Relaxed structures from a DFT study of the etch step (*Ge)(*Si)SiCl2 + HCl(g) → (*Ge)SiCl3 + *SiH (HCl breaking the Si-Si back bond; once the site has reacted with 1 Cl2; Ge in place of one of the site's Si neighbours) on Si(100)-(2×1), with one Cl on each dimer atom

They can include metastable forms, forms that only their symmetry keeps from distorting, and reference structures, such as a clean host or a free molecule. Many lattices were held, and may come from another functional. Learned potentials proposed many of the starting structures, and made any amorphous part.

A slab (11 Cl, 1 Ge, 17 H and 55 Si atoms), relaxed in r2SCAN+rVV10 with the first 32 atoms held:
84
Lattice="10.8715 0 0 0 10.8715 0 0 0 25" pbc="T T F"
H 0.805 0.805 6.004
H 6.24 0.804 6
H 1.913 1.913 6.004
H 7.35 1.914 6
H 3.523 3.523 6.004
H 8.958 3.522 6
H 4.63 4.63 6.004
H 10.068 4.632 6
H 0.804 6.24 6
H 6.241 6.241 6.004
H 1.914 7.35 6
H 7.348 7.348 6.004
H 3.522 8.958 6
H 8.959 8.959 6.004
H 4.632 10.068 6
H 10.066 10.066 6.004
Si 0 0 6.927
Si 5.436 0 6.927
Si 2.718 2.718 6.927
Si 8.154 2.718 6.927
Si 0 5.436 6.927
Si 5.436 5.436 6.927
Si 2.718 8.154 6.927
Si 8.154 8.154 6.927
Si 4.077 1.359 8.286
Si 9.513 1.359 8.286
Si 1.359 4.077 8.286
Si 6.795 4.077 8.286
Si 4.077 6.795 8.286
Si 9.513 6.795 8.286
Si 1.359 9.513 8.286
Si 6.795 9.513 8.286
Si 8.129 0.027 9.633
Si 5.442 2.703 9.647
Si 2.69 5.443 9.647
Si 8.215 5.393 9.633
Si 0.025 8.121 9.636
Si 5.42 8.158 9.606
Si 2.71 0.032 9.653
Si 10.858 2.738 9.677
Si 6.847 6.801 10.854
Si 9.528 9.526 10.891
Si 1.384 1.432 11.036
Si 4.065 4.077 10.953
Si 4.049 9.494 10.973
Si 6.793 1.371 11.062
Si 9.515 4.06 11.133
Si 1.335 6.757 11.076
Si 10.829 0.025 12.245
Si 5.477 5.476 12.153
Si 8.18 8.148 12.191
Si 5.437 10.791 12.342
Si 2.782 2.788 12.445
Si 2.676 8.189 12.372
Si 8.086 2.738 12.528
Si 0.015 5.412 12.559
Si 4.221 6.861 13.522
Si 6.872 9.444 13.628
Si 4.023 1.194 13.682
Si 9.523 1.288 13.747
Si 9.37 6.808 13.703
Si 1.192 9.504 13.671
Si 6.579 4.178 13.752
Ge 1.448 4.077 14.093
H 3.512 5.698 14.135
Si 2.167 0.342 14.912
Si 5.922 7.731 14.886
Si 10.254 8.599 14.905
Si 8.622 10.327 14.92
Si 0.463 2.062 15.031
Si 5.238 2.641 15.028
Si 7.556 5.951 14.958
Cl 2.265 7.443 15.752
Si 2.478 5.408 16.008
Cl 6.755 2.098 16.277
Cl 3.645 2.695 16.424
Cl 5.46 8.57 16.705
Cl 4.421 5.508 16.771
Cl 2.523 10.553 16.831
Cl 8.06 5.46 16.891
Cl 10.401 8.123 16.905
Cl 8.286 10.486 16.943
Cl 10.728 2.136 16.994
Cl 1.302 5.01 17.626

A slab (11 Cl, 1 Ge, 17 H and 55 Si atoms), relaxed in r2SCAN+rVV10 with the first 32 atoms held:
84
Lattice="10.8715 0 0 0 10.8715 0 0 0 27.5" pbc="T T F"
H 0.805 0.805 6.004
H 6.24 0.804 6
H 1.913 1.913 6.004
H 7.35 1.914 6
H 3.523 3.523 6.004
H 8.958 3.522 6
H 4.63 4.63 6.004
H 10.068 4.632 6
H 0.804 6.24 6
H 6.241 6.241 6.004
H 1.914 7.35 6
H 7.348 7.348 6.004
H 3.522 8.958 6
H 8.959 8.959 6.004
H 4.632 10.068 6
H 10.066 10.066 6.004
Si 0 0 6.927
Si 5.436 0 6.927
Si 2.718 2.718 6.927
Si 8.154 2.718 6.927
Si 0 5.436 6.927
Si 5.436 5.436 6.927
Si 2.718 8.154 6.927
Si 8.154 8.154 6.927
Si 4.077 1.359 8.286
Si 9.513 1.359 8.286
Si 1.359 4.077 8.286
Si 6.795 4.077 8.286
Si 4.077 6.795 8.286
Si 9.513 6.795 8.286
Si 1.359 9.513 8.286
Si 6.795 9.513 8.286
Si 8.139 0.013 9.637
Si 0.003 2.721 9.63
Si 5.455 2.69 9.644
Si 8.159 5.422 9.637
Si 2.694 5.462 9.634
Si 0.026 8.131 9.641
Si 5.407 8.174 9.635
Si 2.732 0 9.668
Si 4.063 4.076 10.911
Si 6.767 6.795 10.929
Si 9.523 9.514 10.923
Si 1.37 1.395 10.99
Si 9.522 4.058 11.008
Si 6.792 1.336 11.065
Si 1.378 6.805 11.072
Si 4.074 9.501 11.071
Si 5.416 5.4 12.248
Si 8.117 8.179 12.224
Si 2.708 2.824 12.325
Si 0.024 10.844 12.271
Si 8.219 2.671 12.399
Si 10.832 5.442 12.388
Si 2.755 8.133 12.498
Si 5.427 10.855 12.473
Si 6.836 4.124 13.594
Si 9.432 6.849 13.623
Si 9.587 1.262 13.729
Si 3.98 1.424 13.694
Si 4.201 6.696 13.78
Si 1.316 9.546 13.772
Si 6.867 9.456 13.761
Ge 1.347 4.16 13.868
Si 5.446 2.796 14.889
Si 7.707 5.883 14.882
Si 10.337 8.584 14.889
Si 2.205 0.525 14.962
Si 0.453 2.2 14.993
Si 6.028 7.614 14.957
Si 8.707 10.316 14.959
Si 2.618 5.738 15.292
Cl 2.503 7.75 15.976
Cl 6.498 1.582 16.139
Cl 4.597 4.098 16.276
Cl 8.171 5.208 16.766
Cl 10.41 7.9 16.833
Cl 2.777 0.144 16.904
Cl 10.681 2.43 16.928
Cl 5.706 8.046 16.939
Cl 8.543 10.506 17.008
Cl 1.866 5.027 17.129
H 3.513 5.687 18.877
Cl 4.573 5.67 19.603

A slab (11 Cl, 1 Ge, 17 H and 55 Si atoms), relaxed in r2SCAN+rVV10 with the first 32 atoms held:
84
Lattice="10.8715 0 0 0 10.8715 0 0 0 27.5" pbc="T T F"
H 0.805 0.805 6.004
H 6.24 0.804 6
H 1.913 1.913 6.004
H 7.35 1.914 6
H 3.523 3.523 6.004
H 8.958 3.522 6
H 4.63 4.63 6.004
H 10.068 4.632 6
H 0.804 6.24 6
H 6.241 6.241 6.004
H 1.914 7.35 6
H 7.348 7.348 6.004
H 3.522 8.958 6
H 8.959 8.959 6.004
H 4.632 10.068 6
H 10.066 10.066 6.004
Si 0 0 6.927
Si 5.436 0 6.927
Si 2.718 2.718 6.927
Si 8.154 2.718 6.927
Si 0 5.436 6.927
Si 5.436 5.436 6.927
Si 2.718 8.154 6.927
Si 8.154 8.154 6.927
Si 4.077 1.359 8.286
Si 9.513 1.359 8.286
Si 1.359 4.077 8.286
Si 6.795 4.077 8.286
Si 4.077 6.795 8.286
Si 9.513 6.795 8.286
Si 1.359 9.513 8.286
Si 6.795 9.513 8.286
Si 8.138 0.013 9.637
Si 0.004 2.72 9.628
Si 5.455 2.689 9.644
Si 8.157 5.422 9.637
Si 2.695 5.462 9.634
Si 0.026 8.132 9.641
Si 5.407 8.175 9.636
Si 2.733 0 9.669
Si 4.064 4.077 10.911
Si 6.765 6.794 10.931
Si 9.523 9.516 10.923
Si 1.372 1.398 10.991
Si 9.522 4.057 11.001
Si 6.792 1.334 11.066
Si 1.38 6.807 11.07
Si 4.075 9.501 11.074
Si 8.114 8.183 12.223
Si 2.705 2.833 12.327
Si 5.418 5.395 12.252
Si 0.028 10.845 12.27
Si 8.225 2.668 12.394
Si 10.829 5.442 12.376
Si 2.758 8.131 12.501
Si 5.425 10.859 12.479
Si 6.841 4.114 13.591
Si 9.437 6.852 13.612
Si 9.593 1.264 13.729
Si 3.979 1.435 13.698
Si 4.203 6.687 13.79
Si 1.321 9.549 13.772
Si 6.87 9.46 13.765
Ge 1.343 4.177 13.866
Si 5.459 2.79 14.898
Si 7.713 5.882 14.864
Si 10.341 8.582 14.883
Si 2.205 0.533 14.962
Si 0.456 2.213 14.991
Si 6.034 7.609 14.953
Si 8.718 10.316 14.959
Si 2.599 5.764 15.298
Cl 2.499 7.78 15.962
Cl 6.512 1.525 16.099
Cl 4.685 4.085 16.313
Cl 8.2 5.205 16.755
Cl 10.412 7.881 16.822
Cl 2.775 0.154 16.905
Cl 10.692 2.455 16.928
Cl 5.716 8.03 16.945
Cl 8.575 10.507 17.011
Cl 1.954 5.031 17.13
H 6.333 5.71 18.605
Cl 5.59 5.366 19.592
